Relaxed crystal structures

Ti8GeSi7 (P-1), relaxed in r2SCAN:
{"group": "P-1", "cell": {"a": 8.227, "b": 8.233, "c": 8.837, "alpha": 110.16, "beta": 110.12, "gamma": 105.11}, "sites": [["Ti", "2i", 0.0361, 0.2114, 0.3754], ["Ti", "2i", 0.0871, 0.405, 0.1279], ["Ti", "2i", 0.1625, 0.8411, 0.3771], ["Ti", "2i", 0.2143, 0.0393, 0.1246], ["Ti", "2i", 0.2862, 0.4585, 0.872], ["Ti", "2i", 0.3359, 0.6592, 0.6243], ["Ti", "2i", 0.4129, 0.0894, 0.8751], ["Ti", "2i", 0.4608, 0.2888, 0.6227], ["Ge", "2i", 0.2594, 0.7118, 0.1248], ["Si", "2i", 0.0121, 0.4679, 0.625], ["Si", "2i", 0.0934, 0.1368, 0.8748], ["Si", "2i", 0.1565, 0.112, 0.625], ["Si", "2i", 0.2382, 0.7831, 0.8725], ["Si", "2i", 0.344, 0.3869, 0.3751], ["Si", "2i", 0.4068, 0.3622, 0.1249], ["Si", "2i", 0.49, 0.0353, 0.3773]]}

Ti32Ge4Si28O (P1), no spin, relaxed in r2SCAN:
{"group": "P1", "cell": {"a": 9.83, "b": 9.834, "c": 10.026, "alpha": 89.8, "beta": 89.76, "gamma": 83.49}, "sites": [["Ti", "1a", 0.275, 0.1, 0.936], ["Ti", "1a", 0.7281, 0.9001, 0.0654], ["Ti", "1a", 0.7733, 0.6025, 0.4379], ["Ti", "1a", 0.2232, 0.4039, 0.5647], ["Ti", "1a", 0.2151, 0.9049, 0.1788], ["Ti", "1a", 0.777, 0.0972, 0.82], ["Ti", "1a", 0.7213, 0.4094, 0.6828], ["Ti", "1a", 0.2749, 0.5994, 0.3181], ["Ti", "1a", 0.5319, 0.8492, 0.3199], ["Ti", "1a", 0.4703, 0.1558, 0.6839], ["Ti", "1a", 0.0268, 0.3511, 0.8141], ["Ti", "1a", 0.9709, 0.6535, 0.1863], ["Ti", "1a", 0.976, 0.1531, 0.0648], ["Ti", "1a", 0.0199, 0.8526, 0.936], ["Ti", "1a", 0.4718, 0.6531, 0.566], ["Ti", "1a", 0.5229, 0.3545, 0.4358], ["Ti", "1a", 0.5202, 0.3539, 0.9388], ["Ti", "1a", 0.4745, 0.6524, 0.0628], ["Ti", "1a", 0.023, 0.8532, 0.4373], ["Ti", "1a", 0.9773, 0.1538, 0.5634], ["Ti", "1a", 0.4727, 0.1649, 0.1902], ["Ti", "1a", 0.5229, 0.8537, 0.8172], ["Ti", "1a", 0.9708, 0.654, 0.6852], ["Ti", "1a", 0.025, 0.3525, 0.315], ["Ti", "1a", 0.2728, 0.5989, 0.8118], ["Ti", "1a", 0.7228, 0.4055, 0.1876], ["Ti", "1a", 0.7802, 0.1052, 0.3174], ["Ti", "1a", 0.2197, 0.9048, 0.6814], ["Ti", "1a", 0.2244, 0.3992, 0.0644], ["Ti", "1a", 0.7728, 0.6056, 0.9374], ["Ti", "1a", 0.7237, 0.9017, 0.5646], ["Ti", "1a", 0.2743, 0.1065, 0.4368], ["Ge", "1a", 0.2885, 0.8403, 0.4203], ["Ge", "1a", 0.712, 0.1683, 0.58], ["Ge", "1a", 0.7874, 0.3397, 0.9237], ["Ge", "1a", 0.2088, 0.6649, 0.0755], ["Si", "1a", 0.5371, 0.0919, 0.9191], ["Si", "1a", 0.4422, 0.9128, 0.0583], ["Si", "1a", 0.0387, 0.5877, 0.4277], ["Si", "1a", 0.9582, 0.4187, 0.5732], ["Si", "1a", 0.4576, 0.4192, 0.6785], ["Si", "1a", 0.5393, 0.5866, 0.3235], ["Si", "1a", 0.9572, 0.9197, 0.1789], ["Si", "1a", 0.0399, 0.0866, 0.8221], ["Si", "1a", 0.2892, 0.3361, 0.8224], ["Si", "1a", 0.7081, 0.6677, 0.1801], ["Si", "1a", 0.7953, 0.8351, 0.3249], ["Si", "1a", 0.2083, 0.1686, 0.6783], ["Si", "1a", 0.7109, 0.1703, 0.0749], ["Si", "1a", 0.2806, 0.8351, 0.9163], ["Si", "1a", 0.2064, 0.6674, 0.5737], ["Si", "1a", 0.7901, 0.3405, 0.4267], ["Si", "1a", 0.2102, 0.1673, 0.1792], ["Si", "1a", 0.7884, 0.8364, 0.821], ["Si", "1a", 0.7061, 0.6698, 0.6786], ["Si", "1a", 0.2885, 0.3386, 0.3225], ["Si", "1a", 0.0413, 0.0875, 0.3219], ["Si", "1a", 0.9573, 0.9189, 0.6781], ["Si", "1a", 0.5377, 0.5879, 0.8224], ["Si", "1a", 0.4574, 0.4235, 0.1792], ["Si", "1a", 0.9601, 0.4189, 0.0746], ["Si", "1a", 0.0364, 0.5859, 0.9258], ["Si", "1a", 0.459, 0.9195, 0.5764], ["Si", "1a", 0.539, 0.0903, 0.4325], ["O", "1a", 0.553, 0.97, 0.1657]]}

Ti16Ge2Si14B (P1), no spin, relaxed in r2SCAN:
{"group": "P1", "cell": {"a": 8.199, "b": 8.235, "c": 8.936, "alpha": 109.9, "beta": 109.78, "gamma": 105.16}, "sites": [["Ti", "1a", 0.0361, 0.2114, 0.3754], ["Ti", "1a", 0.9506, 0.774, 0.5964], ["Ti", "1a", 0.0864, 0.4037, 0.1269], ["Ti", "1a", 0.9167, 0.6022, 0.8729], ["Ti", "1a", 0.1624, 0.8408, 0.3771], ["Ti", "1a", 0.839, 0.1598, 0.6265], ["Ti", "1a", 0.2297, 0.0548, 0.1561], ["Ti", "1a", 0.7916, 0.9598, 0.8768], ["Ti", "1a", 0.285, 0.4579, 0.873], ["Ti", "1a", 0.7162, 0.5442, 0.1324], ["Ti", "1a", 0.3349, 0.6598, 0.6261], ["Ti", "1a", 0.6652, 0.3416, 0.3784], ["Ti", "1a", 0.4068, 0.0871, 0.8762], ["Ti", "1a", 0.5853, 0.9101, 0.1253], ["Ti", "1a", 0.4601, 0.2885, 0.6209], ["Ti", "1a", 0.5404, 0.713, 0.3799], ["Ge", "1a", 0.2628, 0.712, 0.1296], ["Ge", "1a", 0.7396, 0.2924, 0.8765], ["Si", "1a", 0.012, 0.4641, 0.6218], ["Si", "1a", 0.9893, 0.5247, 0.3697], ["Si", "1a", 0.0954, 0.1415, 0.8764], ["Si", "1a", 0.9045, 0.8633, 0.1286], ["Si", "1a", 0.1549, 0.1106, 0.6226], ["Si", "1a", 0.8402, 0.8923, 0.372], ["Si", "1a", 0.2408, 0.7797, 0.873], ["Si", "1a", 0.7592, 0.2146, 0.1252], ["Si", "1a", 0.3453, 0.3963, 0.381], ["Si", "1a", 0.6523, 0.6116, 0.6241], ["Si", "1a", 0.409, 0.3645, 0.13], ["Si", "1a", 0.5938, 0.6384, 0.8762], ["Si", "1a", 0.4979, 0.0345, 0.3849], ["Si", "1a", 0.5113, 0.9662, 0.6276], ["B", "1a", 0.0571, 0.8937, 0.8766]]}

Ti8GeSi7 (P-1), relaxed in OFR2:
{"group": "P-1", "cell": {"a": 8.193, "b": 8.197, "c": 8.817, "alpha": 110.1, "beta": 110.08, "gamma": 105.12}, "sites": [["Ti", "2i", 0.0357, 0.2113, 0.3754], ["Ti", "2i", 0.0868, 0.4045, 0.1277], ["Ti", "2i", 0.1627, 0.8416, 0.3769], ["Ti", "2i", 0.2148, 0.0393, 0.1247], ["Ti", "2i", 0.2857, 0.4585, 0.872], ["Ti", "2i", 0.3358, 0.6586, 0.6243], ["Ti", "2i", 0.4131, 0.09, 0.8751], ["Ti", "2i", 0.4613, 0.2889, 0.6228], ["Ge", "2i", 0.2589, 0.7112, 0.1249], ["Si", "2i", 0.0116, 0.4672, 0.625], ["Si", "2i", 0.0928, 0.1363, 0.8748], ["Si", "2i", 0.1571, 0.1125, 0.625], ["Si", "2i", 0.2388, 0.7838, 0.8727], ["Si", "2i", 0.3434, 0.3865, 0.3751], ["Si", "2i", 0.4074, 0.3627, 0.1249], ["Si", "2i", 0.4905, 0.0359, 0.3771]]}
